Relaxed surfaces of InGa7As8 (F-43m)

Miller indices refer to the conventional cell with roughly a = 11.6 Å. A slab's termination, or an adsorbate's site, needn't be the most stable one. Unless it was free, the lattice is the bulk crystal's, which may come from another functional.

A (110) slab with C added as an adsorbate (As16CGa14In2), relaxed in RPBE with the first 16 atoms held:
33
Lattice="8.2946 0 0 0 11.7303 0 0 0 20.6383" pbc="T T F"
As 2.191 1.778 5.721
As 6.103 1.778 5.721
As 2.073 7.54 5.787
As 6.222 7.54 5.787
In 0 0.444 6.3
Ga 4.147 0.47 6.428
Ga 0 6.323 6.436
Ga 4.147 6.313 6.42
As 4.147 4.344 7.916
Ga 2.075 2.933 7.993
Ga 6.22 2.933 7.993
As 0 4.399 7.994
Ga 2.073 8.798 7.995
Ga 6.222 8.798 7.995
As 4.147 10.264 7.994
As 0 10.209 8.071
As 6.187 1.429 10.035
Ga 0.002 0.027 10.116
As 2.103 1.418 10.055
Ga 0.002 5.841 10.114
As 1.957 7.419 10.124
As 6.329 7.412 10.086
Ga 4.14 11.586 10.159
In 4.14 5.849 10.253
Ga 6.408 9.447 11.506
C 4.575 10.259 11.612
Ga 2.069 3.288 11.684
Ga 6.22 3.284 11.674
Ga 1.728 9.085 11.982
As 8.289 4.548 12.291
As 8.269 10.7 12.427
As 4.148 4.367 12.532
As 3.981 9.182 12.977

A (110) slab with C added as an adsorbate (As16CGa14In2), relaxed in RPBE with the first 16 atoms held:
33
Lattice="8.2946 0 0 0 11.7303 0 0 0 20.6383" pbc="T T F"
As 4.147 4.485 5.698
As 0 10.539 5.814
As 0 4.609 5.861
As 4.147 10.48 5.859
Ga 2.075 3.355 6.46
Ga 6.219 3.355 6.46
Ga 2.045 9.296 6.492
Ga 6.25 9.296 6.492
Ga 4.147 0 8.071
As 2.074 1.466 8.071
As 6.221 1.466 8.071
Ga 0 5.867 8.071
In 4.147 5.865 8.071
As 1.996 7.386 8.071
As 6.298 7.386 8.071
Ga 0 11.729 8.071
As 8.268 4.399 10.126
As 0.031 10.193 10.093
Ga 6.229 2.875 10.216
Ga 6.213 8.826 10.184
As 4.115 10.244 10.164
Ga 2.084 2.912 10.259
As 4.192 4.348 10.268
Ga 2.076 8.659 10.252
Ga 8.14 6.434 11.548
Ga 4.153 0.435 11.745
C 1.652 7.312 11.687
In 0.003 0.402 11.868
Ga 4.452 6.067 12.067
As 6.245 7.665 12.442
As 2.189 1.73 12.494
As 6.115 1.734 12.477
As 2.211 6.243 13.075

A (110) slab with C added as an adsorbate (As16CGa14In2), relaxed in RPBE with the first 16 atoms held:
33
Lattice="8.2946 0 0 0 11.7303 0 0 0 20.6383" pbc="T T F"
As 4.147 4.485 5.698
As 0 10.539 5.814
As 0 4.609 5.861
As 4.147 10.48 5.859
Ga 2.075 3.355 6.46
Ga 6.219 3.355 6.46
Ga 2.045 9.296 6.492
Ga 6.25 9.296 6.492
Ga 4.147 0 8.071
As 2.074 1.466 8.071
As 6.221 1.466 8.071
Ga 0 5.867 8.071
In 4.147 5.865 8.071
As 1.996 7.386 8.071
As 6.298 7.386 8.071
Ga 0 11.729 8.071
As 0.061 4.346 10.131
As 8.271 10.233 10.091
Ga 6.232 2.953 10.184
Ga 2.083 8.8 10.229
Ga 6.224 8.772 10.194
As 4.177 10.282 10.152
Ga 2.126 2.737 10.285
As 4.126 4.31 10.259
In 8.045 0.558 11.73
Ga 0.005 6.267 11.682
Ga 4.153 6.289 11.733
C 1.769 1.503 11.828
Ga 4.372 0.19 12.04
As 2.068 7.493 12.387
As 6.237 7.495 12.373
As 6.005 1.935 12.501
As 2.258 0.434 13.248
